Relaxed structures from a DFT study of Bi on Si's site at the 90° Shockley partial in Si (Fd-3m)

They can include metastable forms and reference structures, such as a clean host or a free molecule. Learned potentials proposed many of the starting structures, and made any amorphous part.

The defect in the dipole's cell (BiSi575, charge +1), relaxed in r2SCAN:
576
Lattice="18.8602 -18.9094 0.0129 21.0645 18.9094 -0.0214 0 0 15.3992" pbc="T T T"
Si 19.644 -16.149 0.018
Si 21.831 -15.349 0.019
Si 15.075 -12.99 0.015
Si 21.737 -12.994 0.014
Si 17.297 -12.199 0.017
Si 23.921 -12.168 0.012
Si 10.55 -9.86 0.018
Si 17.263 -9.834 0.013
Si 23.891 -9.829 0.008
Si 19.489 -9.051 0.012
Si 19.518 -6.692 0.012
Si 26.105 -6.723 0
Si 28.317 -5.976 0.022
Si 8.26 -5.882 0.011
Si 15.07 -5.895 0.006
Si 21.746 -5.903 0.009
Si 28.315 -3.639 0.027
Si 15.167 -3.529 0.005
Si 21.848 -3.544 0.009
Si 3.683 -2.756 0.019
Si 17.44 -2.756 0.005
Si 24.084 -2.755 0
Si 17.736 -0.407 0.014
Si 1.09 0.398 0.029
Si 19.974 0.398 -0.004
Si 20.258 2.747 0.007
Si 34.018 2.718 0.016
Si 7.341 2.79 0.001
Si 13.744 2.893 0.017
Si 29.325 3.433 0.039
Si 22.507 3.545 0.008
Si 15.953 3.604 0.007
Si 36.232 3.555 0.005
Si 29.364 5.835 0.02
Si 16.016 5.938 0.009
Si 22.616 5.903 0.005
Si 31.613 6.647 0.001
Si 18.226 6.709 0.003
Si 24.86 6.68 0.009
Si 24.893 9.047 0.004
Si 11.643 9.059 -0.01
Si 18.25 9.055 0.004
Si 13.85 9.819 0.023
Si 20.457 9.848 -0.001
Si 27.127 9.832 0.015
Si 20.425 12.204 -0.005
Si 27.103 12.207 0.002
Si 16.024 12.933 -0.016
Si 22.633 12.995 -0.005
Si 22.54 15.354 -0.008
Si 18.112 16.135 -0.016
Si 30.557 -3.095 0.121
Si 3.354 -0.397 0.081
Si 7.632 0.428 0.071
Si 13.83 12.153 0.053
Si 13.348 0.612 0.263
Bi 31.081 -0.561 0.634
Si 11.135 0.616 1.255
Si 33.548 -0.614 1.738
Si 11.72 -3.423 1.806
Si 10.579 2.866 1.76
Si 16.329 -16.141 1.943
Si 18.531 -15.342 1.944
Si 18.426 -12.986 1.939
Si 25.025 -12.961 1.923
Si 13.901 -12.251 1.94
Si 20.633 -12.197 1.937
Si 13.894 -9.858 1.931
Si 20.597 -9.842 1.934
Si 27.186 -9.824 1.907
Si 16.134 -9.061 1.94
Si 29.406 -9.102 1.927
Si 9.431 -9.038 1.944
Si 22.805 -9.044 1.935
Si 29.4 -6.782 1.936
Si 16.165 -6.685 1.942
Si 22.829 -6.694 1.934
Si 9.436 -6.634 1.931
Si 18.412 -5.907 1.938
Si 25.045 -5.914 1.927
Si 11.687 -5.822 1.87
Si 25.128 -3.56 1.931
Si 4.835 -3.533 1.948
Si 18.515 -3.544 1.941
Si 33.77 -2.927 1.932
Si 20.766 -2.752 1.931
Si 14.056 -2.701 1.909
Si 21.04 -0.401 1.914
Si 27.549 -0.425 1.907
Si 23.311 0.39 1.867
Si 37.719 0.408 1.911
Si 23.617 2.739 1.921
Si 4.078 2.76 1.934
Si 16.966 2.754 1.937
Si 32.742 3.391 1.942
Si 19.192 3.546 1.934
Si 25.911 3.492 1.919
Si 6.229 3.607 1.905
Si 12.713 3.728 1.921
Si 32.722 5.809 1.926
Si 19.297 5.901 1.929
Si 25.987 5.87 1.923
Si 12.736 6.035 1.93
Si 14.951 6.735 1.934
Si 21.52 6.698 1.929
Si 8.343 6.764 1.862
Si 28.267 9.034 1.937
Si 14.956 9.062 1.944
Si 21.556 9.058 1.927
Si 17.154 9.844 1.928
Si 23.78 9.847 1.926
Si 17.121 12.187 1.926
Si 23.757 12.212 1.923
Si 19.312 12.987 1.921
Si 25.979 13.01 1.926
Si 19.216 15.338 1.912
Si 21.4 16.144 1.914
Si 21.089 18.503 1.924
Si 31.602 -6.035 2.029
Si 27.347 -2.791 1.968
Si 7.059 -2.705 1.956
Si 14.528 -0.373 2.009
Si 4.484 0.415 2
Si 16.745 0.401 1.961
Si 28.248 6.634 1.96
Si 31.586 -3.709 2.105
Si 6.796 -0.339 2.107
Si 30.369 2.715 2.058
Si 29.635 0.492 2.525
Si 11.235 -0.342 3.462
Si 34.32 0.369 3.748
Si 9.47 3.681 3.695
Si 26.089 -9.073 3.839
Si 12.777 -9.027 3.848
Si 12.792 -6.628 3.825
Si 10.659 -2.648 3.754
Si 24.261 -0.408 3.838
Si 36.611 -0.417 3.801
Si 1.108 0.406 3.845
Si 26.471 0.372 3.808
Si 34 2.726 3.843
Si 13.686 2.781 3.827
Si 22.52 3.542 3.846
Si 36.225 3.544 3.839
Si 22.627 5.905 3.848
Si 9.451 6.005 3.764
Si 24.873 6.686 3.845
Si 18.239 9.037 3.85
Si 24.91 9.062 3.845
Si 20.416 12.194 3.847
Si 27.147 12.255 3.846
Si 22.622 12.985 3.845
Si 22.522 15.342 3.84
Si 18.117 16.14 3.84
Si 19.651 -16.145 3.869
Si 21.836 -15.341 3.87
Si 15.071 -13.002 3.861
Si 21.736 -12.991 3.863
Si 17.294 -12.209 3.862
Si 23.928 -12.195 3.857
Si 10.548 -9.864 3.865
Si 23.889 -9.853 3.856
Si 17.264 -9.845 3.86
Si 19.488 -9.06 3.859
Si 19.517 -6.701 3.858
Si 26.089 -6.745 3.851
Si 28.305 -6.045 3.855
Si 15.054 -5.869 3.864
Si 21.741 -5.908 3.857
Si 8.323 -5.802 3.864
Si 28.322 -3.737 3.871
Si 21.839 -3.553 3.854
Si 34.83 -3.629 3.89
Si 15.126 -3.492 3.87
Si 8.312 -3.387 3.854
Si 3.657 -2.765 3.863
Si 24.063 -2.763 3.853
Si 17.419 -2.743 3.867
Si 3.339 -0.405 3.869
Si 17.719 -0.394 3.921
Si 13.431 0.424 3.901
Si 19.988 0.397 3.872
Si 20.269 2.748 3.855
Si 26.973 2.703 3.886
Si 7.297 2.892 3.856
Si 15.902 3.552 3.857
Si 15.994 5.903 3.858
Si 29.348 5.854 3.929
Si 31.609 6.642 3.86
Si 18.208 6.687 3.852
Si 11.643 6.768 3.852
Si 11.639 9.087 3.859
Si 13.859 9.802 3.879
Si 20.446 9.838 3.851
Si 27.149 9.863 3.854
Si 13.849 12.122 3.917
Si 16.027 12.941 3.866
Si 30.45 -2.858 4.022
Si 29.307 3.464 4.008
Si 7.707 0.602 4.123
Si 29.874 -0.621 4.613
Si 9.909 0.607 5.123
Si 27.652 -0.624 5.553
Si 10.447 2.85 5.628
Si 11.71 -3.433 5.739
Si 33.419 -0.437 5.731
Si 37.724 0.401 5.719
Si 8.358 6.746 5.714
Si 21.121 18.51 5.748
Si 16.309 -16.151 5.79
Si 18.516 -15.353 5.793
Si 18.416 -12.995 5.791
Si 25.024 -12.945 5.796
Si 13.944 -12.201 5.786
Si 20.625 -12.207 5.789
Si 20.586 -9.853 5.787
Si 13.916 -9.826 5.772
Si 27.194 -9.831 5.759
Si 22.794 -9.063 5.78
Si 29.4 -9.07 5.793
Si 9.429 -9.042 5.792
Si 16.151 -9.046 5.782
Si 16.179 -6.679 5.779
Si 22.811 -6.718 5.783
Si 29.396 -6.747 5.801
Si 9.434 -6.642 5.786
Si 25.021 -5.951 5.776
Si 31.599 -6.003 5.838
Si 18.423 -5.906 5.782
Si 11.681 -5.829 5.764
Si 25.074 -3.617 5.782
Si 4.82 -3.55 5.779
Si 18.526 -3.548 5.78
Si 27.282 -2.91 5.776
Si 20.774 -2.752 5.781
Si 33.707 -2.799 5.782
Si 7.029 -2.708 5.77
Si 14.017 -2.695 5.818
Si 21.045 -0.402 5.795
Si 4.323 0.409 5.82
Si 16.586 0.406 5.846
Si 23.276 0.408 5.782
Si 16.954 2.747 5.784
Si 4.082 2.772 5.782
Si 23.59 2.755 5.784
Si 19.188 3.539 5.777
Si 25.862 3.534 5.788
Si 32.863 3.521 5.796
Si 6.239 3.629 5.8
Si 12.659 3.581 5.754
Si 12.704 5.925 5.762
Si 19.295 5.897 5.776
Si 25.967 5.901 5.783
Si 32.787 5.892 5.78
Si 14.917 6.688 5.785
Si 21.522 6.689 5.774
Si 28.219 6.684 5.82
Si 14.941 9.026 5.8
Si 21.556 9.049 5.773
Si 28.254 9.065 5.792
Si 17.148 9.809 5.778
Si 23.78 9.835 5.772
Si 17.128 12.149 5.776
Si 23.752 12.2 5.767
Si 19.31 12.984 5.772
Si 25.972 12.996 5.769
Si 19.223 15.341 5.767
Si 21.41 16.146 5.767
Si 31.578 -3.677 5.886
Si 6.53 -0.374 5.882
Si 14.264 -0.334 5.947
Si 30.639 2.695 5.896
Si 31.241 0.388 6.194
Si 9.816 -0.373 7.308
Si 26.737 0.338 7.548
Si 10.409 -2.68 7.596
Si 24.425 -0.411 7.644
Si 34.524 0.372 7.612
Si 9.466 3.674 7.587
Si 9.442 5.996 7.64
Si 19.648 -16.148 7.718
Si 21.835 -15.346 7.719
Si 15.075 -12.992 7.715
Si 21.741 -12.99 7.713
Si 17.296 -12.2 7.717
Si 23.925 -12.162 7.712
Si 10.549 -9.858 7.718
Si 17.262 -9.835 7.713
Si 23.899 -9.821 7.708
Si 19.488 -9.052 7.711
Si 12.785 -9.049 7.698
Si 26.106 -9.041 7.685
Si 12.814 -6.664 7.675
Si 19.516 -6.692 7.712
Si 26.125 -6.702 7.7
Si 8.26 -5.88 7.71
Si 15.069 -5.895 7.706
Si 21.743 -5.904 7.708
Si 28.338 -5.937 7.721
Si 28.382 -3.592 7.73
Si 34.813 -3.637 7.682
Si 8.186 -3.508 7.698
Si 15.165 -3.529 7.705
Si 21.843 -3.545 7.71
Si 3.684 -2.757 7.719
Si 17.438 -2.756 7.706
Si 24.075 -2.755 7.702
Si 17.732 -0.407 7.716
Si 36.734 -0.412 7.663
Si 1.1 0.4 7.731
Si 19.968 0.399 7.7
Si 20.255 2.748 7.708
Si 27.016 2.697 7.669
Si 34.022 2.708 7.718
Si 7.341 2.79 7.7
Si 13.745 2.892 7.716
Si 29.325 3.443 7.745
Si 22.503 3.547 7.709
Si 15.954 3.6 7.707
Si 36.231 3.553 7.706
Si 29.359 5.84 7.722
Si 16.018 5.934 7.708
Si 22.614 5.905 7.706
Si 11.647 6.736 7.681
Si 18.227 6.707 7.704
Si 24.857 6.682 7.709
Si 31.608 6.651 7.702
Si 24.891 9.049 7.704
Si 11.644 9.058 7.688
Si 18.252 9.052 7.705
Si 13.85 9.82 7.72
Si 20.458 9.847 7.698
Si 27.124 9.84 7.716
Si 13.829 12.154 7.749
Si 20.427 12.202 7.696
Si 27.102 12.212 7.702
Si 16.023 12.937 7.687
Si 22.634 12.994 7.695
Si 22.542 15.352 7.692
Si 18.109 16.132 7.687
Si 30.596 -2.853 7.845
Si 3.36 -0.397 7.781
Si 7.633 0.428 7.77
Si 13.349 0.611 7.963
Si 31.144 -0.611 8.361
Si 11.135 0.615 8.954
Si 33.347 -0.608 9.368
Si 11.719 -3.422 9.506
Si 10.579 2.866 9.459
Si 16.334 -16.143 9.64
Si 18.533 -15.341 9.643
Si 18.427 -12.986 9.638
Si 25.025 -12.961 9.622
Si 13.899 -12.251 9.638
Si 20.634 -12.197 9.636
Si 13.893 -9.859 9.63
Si 20.598 -9.841 9.633
Si 27.186 -9.824 9.605
Si 16.133 -9.061 9.639
Si 29.405 -9.103 9.623
Si 9.431 -9.035 9.643
Si 22.805 -9.044 9.634
Si 29.4 -6.784 9.628
Si 16.165 -6.685 9.641
Si 22.83 -6.694 9.632
Si 9.435 -6.632 9.631
Si 18.412 -5.907 9.638
Si 25.045 -5.913 9.624
Si 11.687 -5.821 9.569
Si 25.131 -3.562 9.626
Si 4.836 -3.533 9.649
Si 18.513 -3.544 9.641
Si 33.752 -2.899 9.625
Si 20.763 -2.752 9.631
Si 14.056 -2.7 9.609
Si 21.037 -0.4 9.618
Si 27.584 -0.431 9.576
Si 23.306 0.392 9.571
Si 37.73 0.407 9.604
Si 23.614 2.741 9.621
Si 4.079 2.76 9.634
Si 16.966 2.754 9.638
Si 32.734 3.39 9.63
Si 19.191 3.546 9.635
Si 25.907 3.495 9.617
Si 6.23 3.607 9.605
Si 12.713 3.727 9.621
Si 32.722 5.806 9.621
Si 19.297 5.9 9.63
Si 25.985 5.873 9.622
Si 12.736 6.034 9.629
Si 14.952 6.732 9.631
Si 21.52 6.698 9.63
Si 8.343 6.764 9.561
Si 28.265 9.041 9.636
Si 14.958 9.058 9.638
Si 21.556 9.057 9.627
Si 17.155 9.844 9.628
Si 23.78 9.848 9.627
Si 17.121 12.187 9.624
Si 23.757 12.212 9.624
Si 19.313 12.986 9.62
Si 25.98 13.012 9.628
Si 19.216 15.336 9.611
Si 21.401 16.142 9.614
Si 21.096 18.502 9.621
Si 31.594 -6.024 9.711
Si 27.346 -2.79 9.651
Si 7.06 -2.705 9.656
Si 14.528 -0.373 9.711
Si 4.488 0.415 9.7
Si 16.744 0.401 9.664
Si 30.38 2.654 9.724
Si 28.244 6.645 9.655
Si 31.581 -3.7 9.766
Si 6.798 -0.339 9.807
Si 29.778 0.348 9.973
Si 11.233 -0.342 11.162
Si 34.3 0.348 11.356
Si 9.47 3.681 11.394
Si 26.087 -9.076 11.537
Si 12.778 -9.027 11.546
Si 26.087 -6.749 11.547
Si 12.792 -6.628 11.525
Si 28.302 -6.052 11.547
Si 24.067 -2.76 11.546
Si 10.659 -2.648 11.454
Si 24.29 -0.406 11.528
Si 36.598 -0.418 11.473
Si 1.114 0.407 11.542
Si 26.509 0.372 11.481
Si 33.999 2.712 11.522
Si 13.685 2.782 11.527
Si 22.52 3.542 11.547
Si 36.221 3.539 11.533
Si 22.627 5.905 11.549
Si 9.45 6.004 11.463
Si 24.873 6.687 11.545
Si 18.239 9.036 11.549
Si 24.91 9.062 11.546
Si 20.416 12.193 11.546
Si 27.147 12.255 11.547
Si 22.622 12.985 11.546
Si 22.523 15.341 11.539
Si 18.114 16.142 11.534
Si 19.652 -16.145 11.568
Si 21.837 -15.342 11.57
Si 15.07 -13.005 11.557
Si 21.736 -12.992 11.562
Si 17.293 -12.21 11.56
Si 23.927 -12.196 11.557
Si 10.549 -9.863 11.563
Si 23.888 -9.854 11.555
Si 17.264 -9.846 11.559
Si 19.488 -9.06 11.558
Si 19.519 -6.7 11.557
Si 15.054 -5.868 11.564
Si 21.742 -5.906 11.555
Si 8.323 -5.802 11.565
Si 28.321 -3.746 11.552
Si 21.842 -3.551 11.551
Si 34.823 -3.616 11.573
Si 15.126 -3.492 11.57
Si 8.312 -3.387 11.555
Si 3.658 -2.765 11.564
Si 17.419 -2.743 11.568
Si 3.343 -0.405 11.568
Si 17.72 -0.394 11.624
Si 13.429 0.425 11.602
Si 19.99 0.397 11.576
Si 20.27 2.748 11.556
Si 26.978 2.703 11.577
Si 7.296 2.891 11.556
Si 15.901 3.553 11.558
Si 29.352 5.847 11.606
Si 15.993 5.904 11.558
Si 31.61 6.643 11.553
Si 18.208 6.687 11.553
Si 11.643 6.767 11.55
Si 11.639 9.086 11.555
Si 13.86 9.799 11.569
Si 20.446 9.838 11.552
Si 27.149 9.864 11.556
Si 13.85 12.117 11.591
Si 16.023 12.949 11.559
Si 30.458 -2.891 11.69
Si 29.307 3.455 11.653
Si 7.707 0.602 11.823
Si 29.878 -0.644 12.147
Si 9.909 0.607 12.824
Si 27.696 -0.619 13.225
Si 10.446 2.85 13.328
Si 11.71 -3.433 13.439
Si 33.464 -0.429 13.381
Si 37.72 0.401 13.393
Si 8.357 6.742 13.413
Si 21.119 18.51 13.439
Si 16.306 -16.152 13.484
Si 18.513 -15.354 13.492
Si 18.415 -12.995 13.489
Si 25.023 -12.947 13.495
Si 13.95 -12.196 13.482
Si 20.624 -12.208 13.488
Si 20.586 -9.852 13.486
Si 13.919 -9.822 13.47
Si 27.191 -9.835 13.458
Si 22.794 -9.063 13.479
Si 29.398 -9.075 13.491
Si 9.43 -9.045 13.49
Si 16.154 -9.044 13.481
Si 29.392 -6.754 13.495
Si 16.181 -6.678 13.478
Si 22.812 -6.716 13.481
Si 9.434 -6.644 13.486
Si 31.607 -6.039 13.522
Si 18.425 -5.904 13.481
Si 25.023 -5.949 13.473
Si 11.681 -5.83 13.463
Si 31.591 -3.721 13.538
Si 4.82 -3.55 13.48
Si 25.079 -3.612 13.474
Si 18.53 -3.547 13.48
Si 27.289 -2.903 13.454
Si 20.779 -2.751 13.48
Si 33.704 -2.801 13.476
Si 7.029 -2.708 13.471
Si 14.017 -2.695 13.518
Si 21.06 -0.402 13.492
Si 4.322 0.408 13.521
Si 16.586 0.407 13.546
Si 23.298 0.404 13.474
Si 16.954 2.748 13.485
Si 4.081 2.772 13.482
Si 23.596 2.754 13.482
Si 30.633 2.752 13.547
Si 19.188 3.539 13.477
Si 25.868 3.532 13.48
Si 32.875 3.531 13.479
Si 6.238 3.628 13.5
Si 12.659 3.582 13.454
Si 12.704 5.927 13.461
Si 19.295 5.898 13.477
Si 25.971 5.898 13.48
Si 32.794 5.901 13.474
Si 14.916 6.692 13.484
Si 21.522 6.689 13.474
Si 28.226 6.671 13.509
Si 14.939 9.03 13.497
Si 21.556 9.049 13.473
Si 28.258 9.056 13.488
Si 17.146 9.812 13.475
Si 23.781 9.835 13.473
Si 17.125 12.153 13.468
Si 23.752 12.2 13.468
Si 19.309 12.986 13.469
Si 25.972 12.995 13.47
Si 19.222 15.343 13.462
Si 21.409 16.146 13.464
Si 6.53 -0.374 13.583
Si 14.264 -0.334 13.647
Si 31.288 0.469 13.581
Si 9.815 -0.373 15.009
Si 26.77 0.337 15.239
Si 10.409 -2.681 15.296
Si 24.446 -0.413 15.342
Si 36.751 -0.407 15.348
Si 34.546 0.389 15.287
Si 9.466 3.674 15.287
Si 9.442 5.996 15.34
Si 26.098 -9.057 15.384
Si 12.786 -9.049 15.398
Si 12.814 -6.664 15.375
Si 34.818 -3.64 15.374
Si 8.186 -3.509 15.398
Si 27.017 2.697 15.366
Si 11.647 6.737 15.382
